Relaxed surfaces of GdScRb2O4 (P2/m)

Miller indices refer to the conventional cell with roughly a = 5.9 Å, b = 3.4 Å, c = 6.7 Å, beta = 107.0°. A slab's termination, or an adsorbate's site, needn't be the most stable one. Unless it was free, the lattice is the bulk crystal's, which may come from another functional.

A (111) slab (10 Gd, 40 O, 20 Rb and 10 Sc atoms), relaxed in r2SCAN+rVV10:
80
Lattice="6.7701 0 0 0.0145 15.0535 0 0 0 26.5192" pbc="T T F"
Rb 1.711 2.186 7.859
Rb 1.718 9.712 7.859
Rb 5.073 2.163 7.957
Rb 5.08 9.69 7.957
O 3.258 4.623 8.076
O 3.266 12.149 8.076
O 0.123 4.585 8.241
O 0.131 12.112 8.241
Gd 5.064 5.936 8.317
Gd 5.071 13.463 8.317
O 0.1 7.43 8.419
O 0.108 14.956 8.419
Sc 1.713 5.92 8.524
Sc 1.72 13.446 8.524
O 3.336 7.48 8.613
O 3.344 15.007 8.613
O 1.78 6.066 10.54
O 5 6.088 10.508
O 1.787 13.593 10.54
O 5.008 13.615 10.508
Sc 3.398 0.062 10.744
Gd 6.759 0.062 10.721
Rb 3.393 3.71 10.721
Sc 3.406 7.589 10.744
Gd 6.766 7.588 10.721
Rb 3.4 11.236 10.721
Rb 6.769 3.72 10.782
Rb 6.776 11.247 10.782
O 1.788 1.462 10.945
O 1.795 8.989 10.945
O 5 1.488 11.036
O 5.007 9.015 11.036
O 3.472 0.069 12.949
O 3.479 7.595 12.949
O 6.673 0.088 13.03
O 6.68 7.615 13.03
Gd 1.694 1.522 13.26
Sc 5.079 1.522 13.26
Rb 1.698 5.286 13.26
Rb 5.083 5.286 13.26
Gd 1.701 9.049 13.26
Sc 5.086 9.049 13.26
Rb 1.705 12.812 13.26
Rb 5.09 12.812 13.26
O 3.486 2.956 13.489
O 3.493 10.483 13.489
O 6.686 2.976 13.57
O 6.693 10.502 13.57
O 5.158 1.556 15.483
O 5.165 9.083 15.483
O 1.601 1.583 15.574
O 1.608 9.109 15.574
Rb 3.396 6.851 15.737
Rb 3.404 14.378 15.737
Gd 3.4 2.983 15.798
Sc 6.76 2.982 15.775
Rb 6.773 6.862 15.798
Gd 3.407 10.51 15.798
Sc 6.767 10.509 15.775
Rb 6.78 14.388 15.798
O 1.616 4.505 15.979
O 5.165 4.483 16.011
O 1.623 12.032 15.979
O 5.172 12.01 16.011
O 0.059 3.091 17.906
O 0.066 10.617 17.906
Sc 1.683 4.651 17.995
Sc 1.69 12.178 17.995
O 3.295 3.141 18.1
O 3.302 10.668 18.1
Gd 5.102 4.635 18.202
Gd 5.109 12.162 18.202
O 3.272 5.986 18.279
O 3.279 13.513 18.279
O 0.137 5.949 18.443
O 0.144 13.475 18.443
Rb 5.086 0.881 18.562
Rb 5.093 8.408 18.562
Rb 1.677 0.859 18.66
Rb 1.684 8.385 18.66

A (10-1) slab (6 Gd, 24 O, 12 Rb and 6 Sc atoms), relaxed in r2SCAN+rVV10 with the first 16 atoms held:
48
Lattice="6.7733 0 0 -3.3866 7.5303 0 0 0 28.9501" pbc="T T F"
O 0 7.417 12.958
O 3.387 7.417 12.958
Rb 1.693 2.242 13.145
Rb 5.08 2.242 13.145
Sc -1.693 6.007 13.145
Sc 1.693 6.007 13.145
O 0 4.597 13.332
O 3.387 4.597 13.332
O -1.693 6.012 15.306
O 1.693 6.012 15.306
Rb 0 0.718 15.649
Rb 3.387 0.718 15.649
Gd 0 4.483 15.649
Gd 3.387 4.483 15.649
O 1.693 2.955 15.992
O 5.08 2.955 15.992
Rb -1.693 5.367 7.694
Rb 1.693 5.367 7.694
O 0 2.863 8.023
O 3.387 2.863 8.023
O 0 0.129 8.332
O 3.387 0.129 8.332
Sc 1.693 1.633 8.331
Sc 5.08 1.633 8.331
O 1.693 1.538 10.342
O 5.08 1.538 10.342
Rb 0 3.833 10.611
Rb 3.387 3.833 10.611
Gd 0 7.475 10.628
Gd 3.387 7.475 10.628
O -1.693 6.004 10.987
O 1.693 6.004 10.987
O 0 4.364 17.984
O 3.387 4.364 17.984
Sc 1.693 3.001 18.163
Sc 5.08 3.001 18.163
Rb -1.693 6.656 18.152
Rb 1.693 6.656 18.152
O 0 1.552 18.329
O 3.387 1.552 18.329
O 1.693 2.941 20.29
O 5.08 2.941 20.29
Gd 0 1.368 20.503
Gd 3.387 1.368 20.503
O -1.693 7.453 20.764
O 1.693 7.453 20.764
Rb 0 5.115 20.954
Rb 3.387 5.115 20.954

A (001) slab (4 Gd, 16 O, 8 Rb and 4 Sc atoms), relaxed in r2SCAN+rVV10:
32
Lattice="6.7701 0 0 -3.3818 5.8649 0 0 0 28.7666" pbc="T T F"
Rb 3.402 1.923 8.217
Rb -0.033 2.276 8.244
O 1.771 1.003 9.986
O 5.023 1.108 10.023
O 3.487 3.771 10.082
O -0.082 3.949 10.153
Gd 3.384 5.842 11.023
Sc -0.016 5.816 11.148
Sc 5.07 2.936 11.226
Gd 1.697 2.937 11.256
O -1.627 4.89 12.25
O 3.46 1.904 12.317
O -0.094 1.962 12.309
O 1.6 4.988 12.255
Rb 5.083 0.962 14.348
Rb 1.681 0.947 14.36
Rb -0.007 3.928 14.419
Rb 3.394 3.943 14.407
O 1.615 2.986 16.449
O 6.702 0.001 16.517
O -1.601 2.928 16.458
O 0.093 5.768 16.512
Sc 0.005 1.954 17.54
Gd 3.378 1.953 17.511
Sc 1.709 4.939 17.619
Gd -1.69 4.913 17.744
O 5.157 0.941 18.613
O 1.588 1.12 18.685
O 0.052 3.783 18.744
O 3.304 3.888 18.781
Rb 5.108 2.614 20.523
Rb 1.673 2.967 20.55

A (110) slab (4 Gd, 16 O, 8 Rb and 4 Sc atoms), relaxed in r2SCAN+rVV10 with the first 10 atoms held:
32
Lattice="6.7218 0 0 1.699 6.5534 0 0 0 27.4975" pbc="T T F"
Sc 0.85 1.527 12.299
Gd 1.699 4.803 12.299
O 2.463 2.758 13.042
O 3.35 6.199 13.141
Rb 4.21 0.651 13.749
Rb 5.06 3.928 13.749
O 6.77 1.658 14.356
O 7.657 5.099 14.455
Gd 1.699 3.053 15.198
Sc 2.549 6.33 15.198
Rb 4.023 0.772 7.407
O 6.139 1.99 8.587
O 6.781 5.181 8.782
Gd 6.718 0.023 9.466
Sc 7.361 3.338 9.568
O 2.408 4.486 10.132
O 1.625 1.412 10.304
Rb 4.124 2.434 10.619
Rb 4.969 5.685 10.737
O 5.966 0.299 11.51
O 6.708 3.411 11.497
O 2.492 1.025 16.005
O 3.394 4.457 15.966
Rb 5.174 2.134 16.779
Rb 6.002 5.473 16.869
O 1.823 6.47 17.165
O 0.936 3.341 17.409
Sc 2.67 4.578 17.863
Gd 1.834 1.262 18.087
O 3.349 2.812 18.704
O 3.953 5.78 18.895
Rb 5.244 3.896 20.127
